Relaxed structures: C2/m NbAs2(001) on Pnma SnS(100)

8 cells of NbAs2(001) on 7 of SnS(100), with [1-10] along [012]; the film is strained by +0.2% and −4.0% in the plane and +1.3% along its normal. The learned potential PET-MAD placed the film on the substrate, for up to three pairs of terminations. DFT then relaxed up to 6 Å on each side of the interface, with the rest of the substrate held and the rest of the film rigid, and the same atoms of each slab alone.

The interface (64 As, 32 Nb, 56 S and 56 Sn atoms), relaxed in r2SCAN+rVV10:
208
Lattice="3.9622 8.8518 0 -11.8867 4.4259 0 0 0 48" pbc="T T F"
Sn -8.92 3.968 7.122
Sn -4.958 3.968 7.122
Sn -0.995 3.968 7.122
Sn -8.92 8.394 7.122
Sn -4.958 8.394 7.122
Sn -0.995 8.394 7.122
Sn 2.967 8.394 7.122
S -2.977 2.235 7.486
S 0.986 2.235 7.486
S -6.939 6.661 7.486
S -2.977 6.661 7.486
S 0.986 6.661 7.486
S -6.939 11.087 7.486
S -2.977 11.087 7.486
S -8.922 4.435 9.687
S -4.96 4.435 9.687
S -0.997 4.435 9.687
S -8.922 8.861 9.687
S -4.96 8.861 9.687
S -0.997 8.861 9.687
S 2.965 8.861 9.687
Sn -2.982 1.739 10.035
Sn -10.906 6.165 10.035
Sn -6.944 6.165 10.035
Sn -2.982 6.165 10.035
Sn 0.98 6.165 10.035
Sn -6.944 10.591 10.035
Sn -2.982 10.591 10.035
Sn -4.953 2.769 12.733
Sn -0.991 2.769 12.733
Sn -8.915 7.195 12.733
Sn -4.953 7.195 12.733
Sn -0.991 7.195 12.733
Sn 2.972 7.195 12.733
Sn -4.953 11.621 12.733
S -10.896 4.495 13.079
S -6.934 4.495 13.079
S -2.972 4.495 13.079
S 0.991 4.495 13.079
S -6.934 8.921 13.079
S -2.972 8.921 13.079
S 0.991 8.921 13.079
S -4.953 2.282 15.323
S -0.991 2.282 15.323
S -8.915 6.708 15.323
S -4.953 6.708 15.323
S -0.991 6.708 15.323
S 2.972 6.708 15.323
S -4.953 11.134 15.323
Sn -10.896 4.982 15.67
Sn -6.934 4.983 15.67
Sn -2.972 4.983 15.67
Sn 0.991 4.982 15.67
Sn -6.934 9.408 15.67
Sn -2.972 9.408 15.67
Sn 0.991 9.408 15.67
Sn -8.915 3.869 18.315
Sn -4.953 3.869 18.315
Sn -0.991 3.869 18.315
Sn -8.915 8.295 18.315
Sn -4.953 8.295 18.315
Sn -0.991 8.295 18.315
Sn 2.972 8.295 18.315
S -2.972 2.144 18.661
S -10.896 6.569 18.661
S -6.934 6.569 18.661
S -2.972 6.57 18.661
S 0.991 6.57 18.661
S -6.934 10.995 18.661
S -2.972 10.995 18.661
S -8.915 4.356 20.905
S -4.953 4.356 20.905
S -0.991 4.357 20.905
S -8.915 8.782 20.905
S -4.953 8.782 20.905
S -0.991 8.782 20.905
S 2.972 8.782 20.905
Sn -2.972 1.656 21.252
Sn -10.896 6.082 21.252
Sn -6.934 6.082 21.252
Sn -2.972 6.082 21.252
Sn 0.991 6.082 21.252
Sn -6.934 10.508 21.252
Sn -2.972 10.508 21.252
Sn -9.009 7.397 23.502
Sn -0.853 7.386 23.707
Sn 3.146 7.141 23.845
Sn -4.89 2.716 23.88
Sn -0.781 2.827 24.03
S 0.996 4.677 24.077
S 1.209 9.08 24.108
Sn -5.147 7.185 24.209
S -6.903 4.375 24.308
S -10.639 4.182 24.394
S -2.898 4.41 24.424
Sn -4.625 11.134 24.382
S -7.099 8.998 24.489
S -3.04 8.684 24.601
S -9.396 6.649 25.982
S -0.483 7.2 26.325
S -4.848 2.18 26.464
S 3.101 7.083 26.562
Sn -7.504 5.069 26.672
Sn 1.32 9.391 26.658
Sn -8.284 8.67 26.824
S -0.789 2.277 26.928
Sn -10.769 4.044 26.936
Sn -3.489 4.271 26.876
S -5.789 6.9 27.003
S -4.26 10.738 27.105
Sn 0.416 5.078 27.212
Sn -2.665 7.982 27.241
Nb -2.291 10.419 28.712
Nb -8.674 3.671 28.823
Nb -4.248 6.066 28.837
Nb 0.666 1.558 28.927
Nb -1.647 3.684 28.9
Nb 2.664 5.962 28.873
Nb 0.171 8.077 28.868
Nb -6.658 8.122 29.012
As -3.647 1.828 29.425
As -6.058 4.11 29.445
As -8.602 6.278 29.434
As -6.628 10.701 29.44
As -1.653 6.241 29.47
As 2.787 8.499 29.491
As -4.115 8.594 29.613
As 0.914 4.067 29.665
As -1.437 8.86 30.849
As -10.322 4.39 30.899
As -3.398 4.417 30.874
As 1.052 6.64 30.937
As -3.869 11.074 30.902
As -0.916 2.185 30.992
As -5.846 6.625 31.001
As -8.344 8.835 30.965
Nb -5.266 2.557 31.52
Nb -7.707 4.772 31.54
Nb -0.801 4.763 31.591
Nb -10.178 6.937 31.604
Nb -3.271 6.986 31.569
Nb -5.75 9.235 31.59
Nb 1.18 9.197 31.551
Nb -8.235 11.397 31.557
As -3.466 2.068 33.45
As -5.927 4.266 33.456
As 1.015 4.265 33.48
As -8.379 6.472 33.468
As -1.474 6.497 33.465
As -3.946 8.704 33.476
As 2.979 8.7 33.466
As -6.436 10.939 33.474
As -8.683 3.76 33.847
As -1.749 3.76 33.847
As -11.159 5.973 33.847
As -4.225 5.973 33.847
As -6.702 8.186 33.847
As 0.232 8.186 33.847
As -9.178 10.399 33.847
As -2.244 10.399 33.847
Nb -6.881 3.246 35.748
Nb 0.053 3.246 35.748
Nb -9.358 5.459 35.748
Nb -2.424 5.459 35.748
Nb -4.9 7.672 35.748
Nb 2.034 7.672 35.748
Nb -7.377 9.885 35.748
Nb -0.443 9.885 35.748
As -1.81 1.391 36.334
As -4.286 3.604 36.334
As -6.763 5.817 36.334
As 0.171 5.817 36.334
As -9.239 8.03 36.334
As -2.305 8.03 36.334
As -4.781 10.243 36.334
As -7.258 12.456 36.334
As -8.471 3.972 37.869
As -1.537 3.972 37.869
As -10.947 6.185 37.869
As -4.014 6.185 37.869
As -6.49 8.398 37.869
As 0.444 8.398 37.869
As -8.966 10.611 37.869
As -2.032 10.611 37.869
Nb -3.401 2.113 38.427
Nb -5.877 4.326 38.427
Nb 1.056 4.326 38.427
Nb -8.354 6.539 38.427
Nb -1.42 6.539 38.427
Nb -3.896 8.752 38.427
Nb 3.038 8.752 38.427
Nb -6.373 10.965 38.427
As -1.626 1.603 40.435
As -4.103 3.816 40.435
As -6.579 6.029 40.435
As 0.355 6.029 40.435
As -9.055 8.242 40.435
As -2.122 8.242 40.435
As -4.598 10.455 40.435
As -7.074 12.667 40.435
As -6.499 3.641 40.924
As 0.435 3.641 40.924
As -8.975 5.854 40.924
As -2.042 5.854 40.924
As -4.518 8.067 40.924
As 2.416 8.067 40.924
As -6.994 10.28 40.924
As -0.06 10.28 40.924

The strained slab of C2/m NbAs2(001) alone (64 As and 32 Nb atoms), relaxed in r2SCAN+rVV10:
96
Lattice="3.9622 8.8518 0 -11.8867 4.4259 0 0 0 25.6" pbc="T T F"
As -6.741 3.437 6.885
As 0.193 3.437 6.885
As -9.217 5.649 6.885
As -2.283 5.649 6.885
As -4.76 7.862 6.885
As 2.174 7.862 6.885
As -7.236 10.075 6.885
As -0.302 10.075 6.885
Nb 0.046 0.776 7.249
Nb -2.43 2.989 7.249
Nb -4.906 5.202 7.249
Nb 2.027 5.202 7.249
Nb -7.383 7.414 7.249
Nb -0.449 7.414 7.249
Nb -2.925 9.627 7.249
Nb -5.402 11.84 7.249
As -0.909 2.178 9.141
As -10.319 4.391 9.141
As -3.385 4.391 9.141
As -5.862 6.604 9.141
As 1.072 6.604 9.141
As -8.338 8.817 9.141
As -1.404 8.817 9.141
As -3.88 11.03 9.141
Nb -5.193 2.598 9.321
Nb -7.669 4.811 9.321
Nb -0.735 4.811 9.321
Nb -10.145 7.024 9.321
Nb -3.211 7.024 9.321
Nb -5.688 9.237 9.321
Nb 1.246 9.237 9.321
Nb -8.164 11.45 9.321
As -3.456 2.04 11.265
As -5.932 4.253 11.265
As 1.002 4.253 11.265
As -8.408 6.466 11.265
As -1.474 6.466 11.265
As -3.951 8.679 11.265
As 2.983 8.679 11.265
As -6.427 10.892 11.265
As -8.669 3.764 11.664
As -1.736 3.764 11.664
As -11.146 5.977 11.664
As -4.212 5.977 11.664
As -6.688 8.19 11.664
As 0.246 8.19 11.664
As -9.165 10.403 11.664
As -2.231 10.403 11.664
Nb -6.868 3.25 13.565
Nb 0.066 3.25 13.565
Nb -9.345 5.463 13.565
Nb -2.411 5.463 13.565
Nb -4.887 7.676 13.565
Nb 2.047 7.676 13.565
Nb -7.363 9.889 13.565
Nb -0.43 9.889 13.565
As -1.797 1.395 14.151
As -4.273 3.608 14.151
As -6.749 5.821 14.151
As 0.185 5.821 14.151
As -9.226 8.034 14.151
As -2.292 8.034 14.151
As -4.768 10.247 14.151
As -7.245 12.46 14.151
As -8.458 3.976 15.686
As -1.524 3.977 15.686
As -10.934 6.189 15.686
As -4 6.189 15.686
As -6.477 8.402 15.686
As 0.457 8.402 15.686
As -8.953 10.615 15.686
As -2.019 10.615 15.686
Nb -3.388 2.117 16.244
Nb -5.864 4.33 16.244
Nb 1.07 4.33 16.244
Nb -8.341 6.543 16.244
Nb -1.407 6.543 16.244
Nb -3.883 8.756 16.244
Nb 3.051 8.756 16.244
Nb -6.359 10.969 16.244
As -1.613 1.607 18.252
As -4.09 3.82 18.252
As -6.566 6.033 18.252
As 0.368 6.033 18.252
As -9.042 8.246 18.252
As -2.108 8.246 18.252
As -4.585 10.459 18.252
As -7.061 12.671 18.252
As -6.486 3.645 18.741
As 0.448 3.645 18.741
As -8.962 5.858 18.741
As -2.028 5.858 18.741
As -4.505 8.071 18.741
As 2.429 8.071 18.741
As -6.981 10.284 18.741
As -0.047 10.284 18.741

The interface (64 As, 32 Nb, 56 S and 56 Sn atoms), relaxed in r2SCAN+rVV10:
208
Lattice="3.9622 8.8518 0 -11.8867 4.4259 0 0 0 48" pbc="T T F"
Sn -8.92 3.968 6.553
Sn -4.958 3.968 6.553
Sn -0.995 3.968 6.553
Sn -8.92 8.394 6.553
Sn -4.958 8.394 6.553
Sn -0.995 8.394 6.553
Sn 2.967 8.394 6.553
S -2.977 2.235 6.916
S 0.986 2.235 6.916
S -6.939 6.661 6.916
S -2.977 6.661 6.916
S 0.986 6.661 6.916
S -6.939 11.087 6.916
S -2.977 11.087 6.916
S -8.922 4.435 9.117
S -4.96 4.435 9.117
S -0.997 4.435 9.117
S -8.922 8.861 9.117
S -4.96 8.861 9.117
S -0.997 8.861 9.117
S 2.965 8.861 9.117
Sn -2.982 1.739 9.465
Sn -10.906 6.165 9.465
Sn -6.944 6.165 9.465
Sn -2.982 6.165 9.465
Sn 0.98 6.165 9.465
Sn -6.944 10.591 9.465
Sn -2.982 10.591 9.465
Sn -4.953 2.769 12.163
Sn -0.991 2.769 12.163
Sn -8.915 7.195 12.163
Sn -4.953 7.195 12.163
Sn -0.991 7.195 12.163
Sn 2.972 7.195 12.163
Sn -4.953 11.621 12.163
S -10.896 4.495 12.51
S -6.934 4.495 12.51
S -2.972 4.495 12.51
S 0.991 4.495 12.51
S -6.934 8.921 12.51
S -2.972 8.921 12.51
S 0.991 8.921 12.51
S -4.953 2.282 14.754
S -0.991 2.282 14.754
S -8.915 6.708 14.754
S -4.953 6.708 14.754
S -0.991 6.708 14.754
S 2.972 6.708 14.754
S -4.953 11.134 14.754
Sn -10.896 4.982 15.1
Sn -6.934 4.983 15.1
Sn -2.972 4.983 15.1
Sn 0.991 4.982 15.1
Sn -6.934 9.408 15.1
Sn -2.972 9.408 15.1
Sn 0.991 9.408 15.1
Sn -8.915 3.869 17.745
Sn -4.953 3.869 17.745
Sn -0.991 3.869 17.745
Sn -8.915 8.295 17.745
Sn -4.953 8.295 17.745
Sn -0.991 8.295 17.745
Sn 2.972 8.295 17.745
S -2.972 2.144 18.091
S -10.896 6.569 18.091
S -6.934 6.569 18.091
S -2.972 6.57 18.091
S 0.991 6.57 18.091
S -6.934 10.995 18.091
S -2.972 10.995 18.091
S -8.915 4.356 20.335
S -4.953 4.356 20.335
S -0.991 4.357 20.335
S -8.915 8.782 20.335
S -4.953 8.782 20.335
S -0.991 8.782 20.335
S 2.972 8.782 20.335
Sn -2.972 1.656 20.682
Sn -10.896 6.082 20.682
Sn -6.934 6.082 20.682
Sn -2.972 6.082 20.682
Sn 0.991 6.082 20.682
Sn -6.934 10.508 20.682
Sn -2.972 10.508 20.682
Sn -4.964 2.886 23.232
Sn -4.94 7.241 23.341
Sn -1.013 7.298 23.283
Sn 2.921 7.29 23.309
Sn -1.032 2.714 23.426
Sn -8.864 7.208 23.444
Sn -5.045 11.606 23.436
S -2.937 4.499 23.631
S 0.952 9.022 23.626
S -7.032 4.565 23.719
S -6.917 8.93 23.715
S -10.933 4.501 23.793
S -2.999 8.969 23.772
S 0.992 4.434 23.949
S -5.098 2.58 25.791
S -4.885 6.673 25.93
S -1.036 6.817 25.878
S 2.932 6.838 25.911
S -1.03 2.236 25.994
S -4.986 11.212 26.023
S -8.85 6.639 26.054
Sn -6.77 5.027 26.203
Sn 0.953 5.366 26.287
Sn 0.859 9.538 26.331
Sn -2.921 4.893 26.364
Sn -2.94 9.574 26.377
Sn -10.947 4.914 26.451
Sn -6.898 9.425 26.46
As 0.247 4.386 28.652
As -6.932 4.241 28.806
As -4.451 1.994 28.88
As -9.304 6.482 28.863
As -2.492 6.494 28.894
As -5.152 8.535 28.98
As 1.856 8.508 28.973
As -7.618 10.719 29.006
Nb -4.706 4.177 30.327
Nb -0.225 6.461 30.325
Nb -2.787 8.612 30.349
Nb -9.572 8.689 30.34
Nb -2.302 1.942 30.375
Nb -7.13 6.461 30.351
Nb -5.289 10.797 30.366
Nb -7.779 13.001 30.354
As 0.352 2.327 30.922
As -2.101 4.55 30.937
As -9.107 4.561 30.912
As -4.549 6.757 31.011
As -0.17 8.991 31.008
As -2.639 11.188 30.992
As 2.343 6.781 31.091
As -7.033 8.987 31.085
As -3.889 2.678 32.428
As -6.35 4.896 32.404
As 0.593 4.888 32.39
As -8.819 7.112 32.409
As -1.895 7.103 32.414
As -4.383 9.32 32.454
As 2.557 9.314 32.455
As -6.856 11.537 32.451
Nb -1.271 3.029 33.079
Nb -3.735 5.229 33.081
Nb -10.689 5.258 33.063
Nb -6.214 7.446 33.12
Nb 0.693 7.456 33.111
Nb -8.706 9.667 33.13
Nb -1.783 9.679 33.092
Nb -4.254 11.895 33.08
As -6.406 2.536 34.992
As 0.528 2.536 34.992
As -8.882 4.748 34.992
As -1.949 4.748 34.992
As -4.425 6.962 34.992
As 2.509 6.962 34.992
As -6.901 9.174 34.992
As 0.033 9.174 34.992
As -2.247 2.032 35.374
As -4.723 4.245 35.374
As -7.2 6.458 35.374
As -0.266 6.458 35.374
As -9.676 8.671 35.374
As -2.742 8.671 35.374
As -5.218 10.884 35.374
As -7.695 13.097 35.374
Nb -0.449 1.537 37.265
Nb -9.86 3.75 37.265
Nb -2.926 3.75 37.265
Nb -5.402 5.963 37.265
Nb 1.532 5.963 37.265
Nb -7.878 8.176 37.265
Nb -0.945 8.176 37.265
Nb -3.421 10.389 37.265
As -4.787 1.887 37.88
As -7.264 4.099 37.88
As -0.33 4.1 37.88
As -9.74 6.312 37.88
As -2.806 6.312 37.88
As -5.282 8.525 37.88
As 1.651 8.525 37.88
As -7.759 10.738 37.88
As -2.039 2.264 39.406
As -11.45 4.477 39.406
As -4.516 4.477 39.406
As -6.992 6.69 39.406
As -0.058 6.69 39.406
As -9.469 8.903 39.406
As -2.535 8.903 39.406
As -5.011 11.116 39.406
Nb -6.378 2.631 39.991
Nb 0.556 2.631 39.991
Nb -8.854 4.844 39.991
Nb -1.92 4.844 39.991
Nb -4.397 7.057 39.991
Nb 2.537 7.057 39.991
Nb -6.873 9.269 39.991
Nb 0.061 9.269 39.991
As -4.113 2.668 41.412
As -6.589 4.881 41.412
As 0.345 4.881 41.412
As -9.065 7.094 41.412
As -2.131 7.094 41.412
As -4.608 9.307 41.412
As 2.326 9.307 41.412
As -7.084 11.52 41.412

The strained slab of C2/m NbAs2(001) alone (64 As and 32 Nb atoms), relaxed in r2SCAN+rVV10:
96
Lattice="3.9622 8.8518 0 -11.8867 4.4259 0 0 0 25.6" pbc="T T F"
As -4.67 1.942 6.619
As -7.138 4.16 6.613
As -0.204 4.161 6.611
As -9.609 6.377 6.609
As -2.691 6.365 6.617
As -5.158 8.582 6.615
As 1.78 8.589 6.613
As -7.625 10.804 6.61
Nb -2.365 2.01 8.022
Nb -4.838 4.226 8.022
Nb -7.315 6.438 8.019
Nb -0.387 6.434 8.021
Nb -9.796 8.648 8.019
Nb -2.86 8.651 8.02
Nb -5.335 10.865 8.018
Nb -7.813 13.076 8.02
As 0.243 2.378 8.607
As -9.166 4.592 8.606
As -2.233 4.59 8.611
As -4.71 6.805 8.607
As 2.221 6.802 8.604
As -7.188 9.018 8.604
As -0.253 9.014 8.606
As -2.727 11.231 8.605
As -3.966 2.736 10.097
As 0.492 4.949 10.095
As -6.442 4.95 10.094
As -8.917 7.163 10.093
As -1.986 7.163 10.095
As -4.462 9.378 10.094
As 2.473 9.375 10.096
As -6.937 11.59 10.094
Nb -8.3 3.091 10.752
Nb -1.365 3.09 10.752
Nb -10.776 5.304 10.752
Nb -3.842 5.302 10.752
Nb -6.319 7.516 10.751
Nb 0.616 7.515 10.75
Nb -8.795 9.729 10.75
Nb -1.861 9.728 10.751
As -6.492 2.593 12.645
As 0.442 2.593 12.645
As -8.969 4.806 12.645
As -2.035 4.806 12.645
As -4.511 7.019 12.645
As 2.423 7.019 12.645
As -6.987 9.232 12.645
As -0.054 9.232 12.645
As -2.333 2.09 13.028
As -4.809 4.302 13.028
As -7.286 6.515 13.028
As -0.352 6.515 13.028
As -9.762 8.728 13.028
As -2.828 8.728 13.028
As -5.305 10.941 13.028
As -7.781 13.154 13.028
Nb -0.535 1.594 14.919
Nb -9.946 3.807 14.919
Nb -3.012 3.807 14.919
Nb -5.488 6.02 14.919
Nb 1.446 6.02 14.919
Nb -7.965 8.233 14.919
Nb -1.031 8.233 14.919
Nb -3.507 10.446 14.919
As -4.873 1.944 15.534
As -7.35 4.157 15.534
As -0.416 4.157 15.534
As -9.826 6.37 15.534
As -2.892 6.37 15.534
As -5.369 8.583 15.534
As 1.565 8.583 15.534
As -7.845 10.796 15.534
As -2.126 2.321 17.059
As -11.536 4.534 17.059
As -4.602 4.534 17.059
As -7.078 6.747 17.059
As -0.144 6.747 17.059
As -9.555 8.96 17.059
As -2.621 8.96 17.059
As -5.097 11.173 17.059
Nb -6.464 2.688 17.645
Nb 0.47 2.688 17.645
Nb -8.94 4.901 17.645
Nb -2.006 4.901 17.645
Nb -4.483 7.114 17.645
Nb 2.451 7.114 17.645
Nb -6.959 9.327 17.645
Nb -0.025 9.327 17.645
As -4.199 2.725 19.066
As -6.675 4.938 19.066
As 0.259 4.938 19.066
As -9.151 7.151 19.066
As -2.218 7.151 19.066
As -4.694 9.364 19.066
As 2.24 9.364 19.066
As -7.17 11.577 19.066

The interface (64 As, 32 Nb, 56 S and 56 Sn atoms), relaxed in r2SCAN+rVV10:
208
Lattice="3.9622 8.8518 0 -11.8867 4.4259 0 0 0 48" pbc="T T F"
Sn -8.92 3.968 6.665
Sn -4.958 3.968 6.665
Sn -0.995 3.968 6.665
Sn -8.92 8.394 6.665
Sn -4.958 8.394 6.665
Sn -0.995 8.394 6.665
Sn 2.967 8.394 6.665
S -2.977 2.235 7.028
S 0.986 2.235 7.028
S -6.939 6.661 7.028
S -2.977 6.661 7.028
S 0.986 6.661 7.028
S -6.939 11.087 7.028
S -2.977 11.087 7.028
S -8.922 4.435 9.229
S -4.96 4.435 9.229
S -0.997 4.435 9.229
S -8.922 8.861 9.229
S -4.96 8.861 9.229
S -0.997 8.861 9.229
S 2.965 8.861 9.229
Sn -2.982 1.739 9.577
Sn -10.906 6.165 9.577
Sn -6.944 6.165 9.577
Sn -2.982 6.165 9.577
Sn 0.98 6.165 9.577
Sn -6.944 10.591 9.577
Sn -2.982 10.591 9.577
Sn -4.953 2.769 12.275
Sn -0.991 2.769 12.275
Sn -8.915 7.195 12.275
Sn -4.953 7.195 12.275
Sn -0.991 7.195 12.275
Sn 2.972 7.195 12.275
Sn -4.953 11.621 12.275
S -10.896 4.495 12.622
S -6.934 4.495 12.622
S -2.972 4.495 12.622
S 0.991 4.495 12.622
S -6.934 8.921 12.622
S -2.972 8.921 12.622
S 0.991 8.921 12.622
S -4.953 2.282 14.866
S -0.991 2.282 14.866
S -8.915 6.708 14.866
S -4.953 6.708 14.866
S -0.991 6.708 14.866
S 2.972 6.708 14.866
S -4.953 11.134 14.866
Sn -10.896 4.982 15.212
Sn -6.934 4.983 15.212
Sn -2.972 4.983 15.212
Sn 0.991 4.982 15.212
Sn -6.934 9.408 15.212
Sn -2.972 9.408 15.212
Sn 0.991 9.408 15.212
Sn -8.915 3.869 17.857
Sn -4.953 3.869 17.857
Sn -0.991 3.869 17.857
Sn -8.915 8.295 17.857
Sn -4.953 8.295 17.857
Sn -0.991 8.295 17.857
Sn 2.972 8.295 17.857
S -2.972 2.144 18.203
S -10.896 6.569 18.203
S -6.934 6.569 18.203
S -2.972 6.57 18.203
S 0.991 6.57 18.203
S -6.934 10.995 18.203
S -2.972 10.995 18.203
S -8.915 4.356 20.448
S -4.953 4.356 20.448
S -0.991 4.357 20.448
S -8.915 8.782 20.448
S -4.953 8.782 20.448
S -0.991 8.782 20.448
S 2.972 8.782 20.448
Sn -2.972 1.656 20.794
Sn -10.896 6.082 20.794
Sn -6.934 6.082 20.794
Sn -2.972 6.082 20.794
Sn 0.991 6.082 20.794
Sn -6.934 10.508 20.794
Sn -2.972 10.508 20.794
Sn -4.947 2.787 23.405
Sn -8.898 7.195 23.437
Sn -0.989 7.162 23.449
Sn -0.993 2.745 23.494
Sn -4.943 7.186 23.503
Sn 2.974 7.193 23.462
Sn -4.961 11.593 23.464
S -6.945 4.504 23.693
S -10.889 4.488 23.802
S -2.958 4.492 23.832
S 0.988 4.486 23.762
S -6.922 8.922 23.848
S -2.964 8.909 23.789
S 0.983 8.919 23.751
S -4.996 2.353 25.962
S -8.908 6.724 25.989
S -0.968 6.694 26.018
S 2.964 6.765 26.04
S -0.984 2.263 26.081
S -4.919 6.714 26.087
S -4.944 11.143 26.058
Sn -6.911 4.957 26.273
Sn 1.02 4.965 26.331
Sn 0.935 9.408 26.322
Sn -10.872 4.953 26.375
Sn -2.941 4.961 26.424
Sn -6.947 9.43 26.428
Sn -2.962 9.401 26.353
As -4.518 2.05 29.484
As -0.104 4.229 29.484
As -7.06 4.255 29.522
As -9.487 6.519 29.48
As -2.567 6.565 29.463
As -5.004 8.698 29.456
As 1.983 8.763 29.468
As -7.509 10.988 29.46
As -2.101 2.313 30.049
As -4.622 4.474 29.984
As -7.061 6.717 30.015
As -0.157 6.678 29.956
As -9.53 8.937 30.03
As -5.113 11.107 29.997
As -11.48 4.558 30.072
As -2.581 8.975 30.062
Nb 0.534 4.975 31.942
Nb -1.44 0.557 31.972
Nb -3.927 2.758 31.957
Nb -6.399 4.977 31.96
Nb -8.871 7.192 31.957
Nb -1.939 7.185 31.952
Nb -4.421 9.396 31.954
Nb -6.895 11.611 31.961
As -2.068 4.608 32.546
As -4.536 6.824 32.544
As 2.393 6.829 32.545
As 0.416 2.404 32.552
As -8.999 4.612 32.55
As -7.019 9.035 32.551
As -0.083 9.036 32.551
As -2.567 11.25 32.552
As -2.307 2.067 34.048
As -4.783 4.279 34.044
As -7.256 6.491 34.045
As -0.323 6.49 34.034
As -9.736 8.706 34.041
As -2.798 8.703 34.04
As -5.276 10.917 34.038
As -7.752 13.129 34.051
Nb -7.372 3.92 34.639
Nb -0.438 3.92 34.639
Nb -9.848 6.132 34.639
Nb -2.914 6.132 34.639
Nb -5.391 8.345 34.639
Nb 1.543 8.345 34.639
Nb -7.867 10.558 34.639
Nb -0.933 10.558 34.639
As 0.235 2.222 36.541
As -9.176 4.435 36.541
As -2.242 4.435 36.541
As -4.718 6.648 36.541
As 2.216 6.648 36.541
As -7.195 8.861 36.541
As -0.261 8.861 36.541
As -2.737 11.074 36.541
As -3.957 2.707 36.937
As -6.434 4.92 36.937
As 0.5 4.92 36.937
As -8.91 7.133 36.937
As -1.976 7.133 36.937
As -4.453 9.346 36.937
As 2.481 9.346 36.937
As -6.929 11.559 36.937
Nb -5.709 3.255 38.898
Nb 1.225 3.255 38.898
Nb -8.185 5.468 38.898
Nb -1.251 5.468 38.898
Nb -3.728 7.681 38.898
Nb 3.206 7.681 38.898
Nb -6.204 9.894 38.898
Nb 0.73 9.894 38.898
As -1.422 2.848 39.062
As -10.832 5.061 39.062
As -3.898 5.061 39.062
As -6.375 7.274 39.062
As 0.559 7.274 39.062
As -8.851 9.487 39.062
As -1.917 9.487 39.062
As -4.394 11.7 39.062
Nb -0.388 1.515 40.969
Nb -9.798 3.728 40.969
Nb -2.865 3.728 40.969
Nb -5.341 5.941 40.969
Nb 1.593 5.941 40.969
Nb -7.817 8.153 40.969
Nb -0.883 8.153 40.969
Nb -3.36 10.367 40.969
As -4.694 1.971 41.346
As -7.17 4.184 41.346
As -0.236 4.184 41.346
As -9.647 6.397 41.346
As -2.713 6.397 41.346
As -5.189 8.61 41.346
As 1.745 8.61 41.346
As -7.666 10.823 41.346

The strained slab of C2/m NbAs2(001) alone (64 As and 32 Nb atoms), relaxed in r2SCAN+rVV10:
96
Lattice="3.9622 8.8518 0 -11.8867 4.4259 0 0 0 25.6" pbc="T T F"
As -4.495 2.155 6.85
As -6.972 4.367 6.85
As -0.038 4.368 6.85
As -2.514 6.582 6.85
As 1.944 8.794 6.85
As -9.449 6.58 6.85
As -4.991 8.794 6.85
As -7.468 11.007 6.85
As -2.096 2.342 7.423
As -11.506 4.554 7.423
As -4.573 4.555 7.423
As -7.05 6.767 7.422
As -0.115 6.768 7.423
As -9.525 8.98 7.423
As -2.592 8.981 7.423
As -5.068 11.193 7.422
Nb -1.451 0.574 9.347
Nb -3.927 2.787 9.347
Nb -6.404 4.999 9.347
Nb 0.531 5 9.347
Nb -8.88 7.212 9.347
Nb -1.946 7.213 9.347
Nb -4.422 9.425 9.347
Nb -6.899 11.638 9.347
As 0.405 2.424 9.948
As -9.005 4.636 9.948
As -2.071 4.637 9.948
As -4.548 6.849 9.948
As 2.386 6.85 9.948
As -7.024 9.062 9.948
As -0.09 9.062 9.948
As -2.567 11.275 9.948
As -2.306 2.094 11.437
As -4.782 4.306 11.437
As -7.258 6.519 11.437
As -0.324 6.519 11.437
As -9.735 8.732 11.437
As -2.801 8.732 11.437
As -5.277 10.945 11.437
As -7.754 13.158 11.437
Nb -7.37 3.951 12.033
Nb -0.436 3.951 12.033
Nb -9.847 6.164 12.033
Nb -2.913 6.164 12.033
Nb -5.389 8.377 12.033
Nb 1.545 8.377 12.033
Nb -7.865 10.59 12.033
Nb -0.932 10.59 12.033
As 0.236 2.254 13.935
As -9.174 4.467 13.935
As -2.24 4.467 13.935
As -4.716 6.68 13.935
As 2.217 6.68 13.935
As -7.193 8.893 13.935
As -0.259 8.893 13.935
As -2.735 11.105 13.935
As -3.955 2.739 14.331
As -6.432 4.952 14.331
As 0.502 4.952 14.331
As -8.908 7.165 14.331
As -1.974 7.165 14.331
As -4.451 9.378 14.331
As 2.483 9.378 14.331
As -6.927 11.591 14.331
Nb -5.707 3.287 16.292
Nb 1.227 3.287 16.292
Nb -8.183 5.5 16.292
Nb -1.249 5.5 16.292
Nb -3.726 7.713 16.292
Nb 3.208 7.713 16.292
Nb -6.202 9.925 16.292
Nb 0.732 9.925 16.292
As -1.42 2.88 16.456
As -10.831 5.093 16.456
As -3.897 5.093 16.456
As -6.373 7.306 16.456
As 0.561 7.306 16.456
As -8.849 9.519 16.456
As -1.916 9.519 16.456
As -4.392 11.732 16.456
Nb -0.386 1.546 18.363
Nb -9.797 3.759 18.363
Nb -2.863 3.759 18.363
Nb -5.339 5.972 18.363
Nb 1.595 5.972 18.363
Nb -7.816 8.185 18.363
Nb -0.882 8.185 18.363
Nb -3.358 10.398 18.363
As -4.692 2.002 18.74
As -7.169 4.215 18.74
As -0.235 4.215 18.74
As -9.645 6.428 18.74
As -2.711 6.428 18.74
As -5.187 8.641 18.74
As 1.746 8.641 18.74
As -7.664 10.854 18.74
